Relaxed structures: GaAs0.6875P0.3125/Hg0.1875Zn0.375Mg0.4375S0.4375Se0.5625 on GaAs(110)

Each layer is strained to the substrate's lattice, and an alloy is one quasirandom cell.

Bulk Hg0.1875Zn0.375Mg0.4375S0.4375Se0.5625, strained in its (110) plane (3 Hg, 7 Mg, 7 S, 9 Se and 6 Zn atoms), relaxed in r2SCAN+rVV10:
32
Lattice="7.9917 0 0 0 11.302 0 0 0 8.2524" pbc="T T T"
Zn 0.016 0.006 0.99
Se 2.037 4.121 1.014
Zn 4.021 5.538 1.01
Mg 7.943 5.649 0.979
S 6.004 10.055 1.012
Zn 3.981 11.296 0.995
S 5.95 4.273 1.067
S 1.989 10.065 1.071
Se 4.026 7.115 2.884
Se 0.031 1.357 3.011
Mg 5.987 2.828 2.984
Mg 1.997 8.589 2.981
Se 3.976 1.303 3.097
Zn 2.021 2.751 3.068
Se 7.962 7.11 3.076
Mg 5.994 8.727 3.09
Se 6.09 4.158 5.109
Hg 3.931 5.673 5.072
Se 2.036 9.962 5.11
Zn 4.03 0.035 5.239
Mg 7.936 0.084 5.22
Se 1.917 3.982 5.202
Mg 0.055 5.734 5.217
S 5.939 9.979 5.212
S 7.882 7.045 7.248
S 3.9 1.247 7.255
S 0.114 1.307 7.323
Zn 2.028 2.647 7.282
Hg 5.971 2.728 7.3
Se 4.094 7.01 7.34
Hg 1.967 8.52 7.311
Mg 6.044 8.635 7.27

A superlattice of the two layers (22 As, 32 Ga, 6 Hg, 14 Mg, 10 P, 14 S, 18 Se and 12 Zn atoms), relaxed in r2SCAN:
128
Lattice="7.9917 0 0 0 11.302 0 0 0 32.1951" pbc="T T T"
As 1.999 4.241 0.881
Ga 4.069 0.041 0.972
Ga 0.045 5.712 0.977
P 6.009 10.003 0.979
Ga 7.919 0.074 1.063
As 5.999 4.389 1.135
Ga 3.95 5.688 1.074
As 1.988 10.087 1.162
As 4.001 1.516 2.928
Ga 1.999 2.944 2.945
As 0.001 7.225 2.918
Ga 5.997 8.686 2.949
As 7.985 1.528 3.017
As 3.997 7.227 2.99
Ga 5.989 2.926 3.061
Ga 1.995 8.63 3.092
Ga 3.999 0.036 4.901
As 1.999 4.366 4.939
Ga 7.987 5.784 4.902
P 5.992 10.001 4.944
Ga 7.987 0.056 4.994
As 5.991 4.378 4.999
Ga 3.999 5.81 4.998
P 1.999 10.015 5
As 4.003 1.502 6.865
P 7.981 1.495 6.892
Ga 1.948 2.875 6.892
Ga 6.04 2.886 6.919
P 4.001 7.226 6.899
As 7.987 7.227 6.872
Ga 2.044 8.593 6.893
Ga 5.949 8.625 6.894
Ga 4.043 0.081 8.849
Ga 7.944 0.1 8.81
As 1.998 4.356 8.847
Ga 0.001 5.783 8.846
Ga 3.995 5.805 8.804
P 5.993 10.013 8.842
As 5.993 4.361 8.869
As 1.998 10.021 8.87
As 4.005 1.506 10.83
As 7.983 1.503 10.821
Ga 2.001 2.926 10.84
As 4.002 7.216 10.816
As 7.984 7.213 10.825
Ga 5.999 8.666 10.816
Ga 5.991 2.939 10.857
Ga 1.992 8.628 10.876
Ga 4 0.039 12.789
Ga 7.987 0.071 12.82
As 1.997 4.36 12.834
As 5.995 4.37 12.831
Ga 3.998 5.806 12.825
Ga 7.99 5.796 12.817
P 1.999 10.019 12.8
P 5.993 10.014 12.784
Ga 2.033 8.542 14.647
P 7.982 1.46 14.741
Ga 1.966 2.777 14.712
Ga 6.018 2.805 14.7
P 3.999 7.194 14.732
Ga 5.965 8.544 14.654
As 4 1.424 14.789
As 0.004 7.195 14.796
Zn 4.037 5.665 16.513
Zn 0.007 11.259 16.527
S 5.915 4.185 16.622
S 1.993 9.907 16.578
S 6.003 9.903 16.621
Zn 3.991 11.209 16.666
Se 2.07 4.128 16.794
Mg 7.931 5.57 16.785
Se 4.031 7.029 18.55
Se 0.017 1.218 18.636
Mg 5.959 2.701 18.564
Mg 1.992 8.5 18.584
Mg 6 8.613 18.746
Se 3.976 1.155 18.797
Zn 2.02 2.601 18.764
Se 7.969 7.023 18.856
Se 6.096 4.024 20.696
Hg 3.938 5.548 20.716
Se 2.027 9.853 20.729
Se 1.925 3.853 20.878
Mg 0.058 5.585 20.942
S 5.951 9.863 20.863
Zn 4.033 11.202 20.929
Mg 7.933 11.283 20.875
S 3.907 1.124 22.926
Hg 5.97 2.627 22.915
S 7.879 6.912 22.946
Hg 1.961 8.397 22.925
Mg 6.046 8.5 22.899
S 0.11 1.191 22.975
Zn 2.032 2.517 22.957
Se 4.091 6.888 22.981
Se 2.045 4.006 24.922
S 5.956 4.158 24.95
Zn 4.029 5.433 24.926
Mg 7.957 5.528 24.933
S 6.009 9.907 24.899
Zn 3.987 11.143 24.898
Zn 0.011 11.175 24.887
S 1.985 9.924 24.956
Mg 5.971 2.685 26.845
Se 4.023 7.001 26.805
Se 0.017 1.218 26.913
Zn 2.016 2.595 26.941
Mg 1.991 8.475 26.888
Se 3.976 1.157 26.986
Se 7.968 6.988 27.02
Mg 6.001 8.595 26.98
Se 6.105 3.999 28.964
Hg 3.956 5.499 28.971
Se 2.02 9.842 29.006
Se 1.924 3.84 29.059
Mg 0.062 5.563 29.126
S 5.957 9.859 29.094
Zn 4.026 11.191 29.132
Mg 7.938 11.287 29.156
S 3.921 1.201 31.117
Mg 6.066 8.506 31.137
S 0.088 1.262 31.25
Zn 2.023 2.628 31.215
S 7.922 6.902 31.161
Se 4.046 6.965 31.197
Hg 5.95 2.849 31.344
Hg 1.925 8.585 31.35
